Relaxed structures: P63mc CdSe(11-20) on R-3m RbLuO2(10-14)

1 cell of CdSe(11-20) on 2 of RbLuO2(10-14), with [0001] along [1-210]; the film is strained by +0.4% and −4.5% in the plane and +2.2% along its normal. The learned potential PET-MAD placed the film on the substrate, for up to three pairs of terminations. DFT then relaxed up to 6 Å on each side of the interface, with the rest of the substrate held and the rest of the film rigid, and the same atoms of each slab alone.

The interface (22 Cd, 16 Lu, 32 O, 16 Rb and 22 Se atoms), relaxed in r2SCAN+rVV10:
108
Lattice="6.7329 0 0 0 7.5262 0 0 0 57.6" pbc="T T F"
Rb 1.688 4.439 7.222
Rb 5.055 4.439 7.222
O 3.365 6.816 7.555
O 6.731 6.816 7.555
Lu 1.682 0.636 7.846
Lu 5.048 0.636 7.846
O 0.001 2.181 7.944
O 3.367 2.181 7.944
O 1.683 0.789 9.972
O 5.05 0.789 9.972
Lu -0.001 2.297 10.166
Lu 3.366 2.297 10.166
Rb 0.002 5.937 10.156
Rb 3.368 5.937 10.156
O 1.683 3.724 10.446
O 5.05 3.724 10.446
O 0 2.307 12.444
O 3.366 2.307 12.444
Lu 1.683 3.76 12.703
Lu 5.05 3.76 12.703
Rb 1.683 7.523 12.703
Rb 5.05 7.523 12.703
O 0 5.214 12.961
O 3.366 5.214 12.961
O 1.683 3.813 14.941
O 5.05 3.813 14.941
Rb 0 1.503 15.199
Rb 3.366 1.503 15.199
Lu 0 5.266 15.199
Lu 3.366 5.266 15.199
O 1.683 6.719 15.457
O 5.05 6.719 15.457
O 0 5.318 17.437
O 3.366 5.318 17.437
Rb 1.683 3.009 17.695
Rb 5.05 3.009 17.695
Lu 1.683 6.772 17.695
Lu 5.05 6.772 17.695
O 0 0.699 17.954
O 3.366 0.699 17.954
O 1.683 6.824 19.934
O 5.05 6.824 19.934
Lu 0 0.751 20.192
Lu 3.366 0.751 20.192
Rb 0 4.515 20.192
Rb 3.366 4.515 20.192
O 1.683 2.205 20.45
O 5.05 2.205 20.45
O 3.376 0.807 22.425
O 6.729 0.808 22.417
Lu 1.684 2.219 22.685
Lu 5.056 2.202 22.673
Rb 5.05 6.083 22.653
O 0.009 3.719 22.916
O 3.361 3.686 22.944
Rb 1.688 6.141 22.858
O 1.652 2.357 24.84
O 5.093 2.329 24.95
Lu 6.688 3.819 25.012
Lu 3.41 3.739 25.053
O 5.021 5.161 25.09
O 1.734 5.115 25.716
Rb 3.512 7.518 25.676
Rb 0.106 0.228 25.857
Cd 1.634 4.815 27.896
Se 2.475 2.272 28.027
Se 5.734 5.128 28.074
Cd 4.843 2.873 28.822
Se 2.471 6.11 30.148
Cd 1.873 1.164 30.324
Se 5.946 1.148 30.391
Cd 5.115 6.155 30.379
Cd 1.834 4.965 32.448
Se 2.546 2.409 32.54
Se 5.927 4.928 32.55
Cd 5.177 2.409 32.577
Cd 1.807 1.136 34.734
Se 5.912 1.144 34.733
Se 2.546 6.133 34.733
Cd 5.173 6.141 34.733
Se 2.546 2.37 36.945
Cd 5.173 2.378 36.945
Cd 1.807 4.899 36.946
Se 5.912 4.907 36.945
Cd 1.807 1.136 39.158
Se 5.912 1.144 39.157
Se 2.546 6.133 39.157
Cd 5.173 6.141 39.157
Se 2.546 2.37 41.369
Cd 5.173 2.378 41.369
Cd 1.807 4.899 41.37
Se 5.912 4.907 41.369
Cd 1.807 1.136 43.582
Se 5.912 1.144 43.581
Se 2.546 6.133 43.581
Cd 5.173 6.141 43.581
Cd 5.15 2.41 45.741
Cd 1.785 4.864 45.742
Se 2.517 2.337 45.823
Se 5.884 4.937 45.82
Se 5.88 1.182 47.954
Se 2.514 6.088 47.958
Cd 1.798 1.115 48.083
Cd 5.163 6.155 48.082
Cd 4.818 2.827 49.675
Cd 1.451 4.437 49.675
Se 2.438 2.177 50.384
Se 5.804 5.085 50.378

The strained slab of P63mc CdSe(11-20) alone (22 Cd and 22 Se atoms), relaxed in r2SCAN+rVV10:
44
Lattice="6.7329 0 0 0 7.5262 0 0 0 35.84" pbc="T T F"
Se 2.511 2.164 6.694
Se 5.876 5.072 6.697
Cd 4.889 2.814 7.401
Cd 1.524 4.422 7.399
Cd 1.875 1.101 8.995
Cd 5.239 6.141 8.995
Se 5.958 1.167 9.122
Se 2.589 6.074 9.117
Se 2.593 2.324 11.256
Cd 5.225 2.398 11.335
Cd 1.862 4.853 11.335
Se 5.959 4.924 11.258
Cd 1.883 1.124 13.496
Se 5.988 1.132 13.495
Se 2.622 6.121 13.495
Cd 5.249 6.129 13.495
Se 2.622 2.358 15.707
Cd 5.249 2.366 15.707
Cd 1.883 4.887 15.708
Se 5.988 4.895 15.707
Cd 1.883 1.124 17.92
Se 5.988 1.132 17.919
Se 2.622 6.121 17.919
Cd 5.249 6.129 17.919
Se 2.622 2.358 20.131
Cd 5.249 2.366 20.131
Cd 1.883 4.887 20.132
Se 5.988 4.895 20.131
Cd 1.883 1.124 22.344
Se 5.988 1.132 22.343
Se 2.622 6.121 22.343
Cd 5.249 6.129 22.343
Cd 5.226 2.398 24.503
Cd 1.861 4.853 24.503
Se 2.593 2.325 24.585
Se 5.96 4.925 24.582
Se 5.956 1.17 26.717
Se 2.59 6.076 26.72
Cd 1.874 1.103 26.845
Cd 5.239 6.143 26.844
Cd 4.894 2.815 28.437
Cd 1.527 4.425 28.437
Se 2.514 2.165 29.146
Se 5.88 5.073 29.14
